Relaxed structures: bilayer CaMgP2Se6

The layers stand free in vacuum.

One layer alone (CaMgP2Se6), relaxed in r2SCAN+rVV10:
10
Lattice="6.5777 0 0 -3.2889 5.6965 0 0 0 25.92" pbc="T T F"
Se 0.907 1.903 14.608
Se -2.094 3.959 14.608
Se 1.187 5.53 14.608
P 0 3.798 15.247
Mg 0 0 16.365
Ca 3.289 1.899 16.367
P 0 3.798 17.486
Se -0.906 1.903 18.124
Se 2.094 3.96 18.124
Se -1.188 5.53 18.124
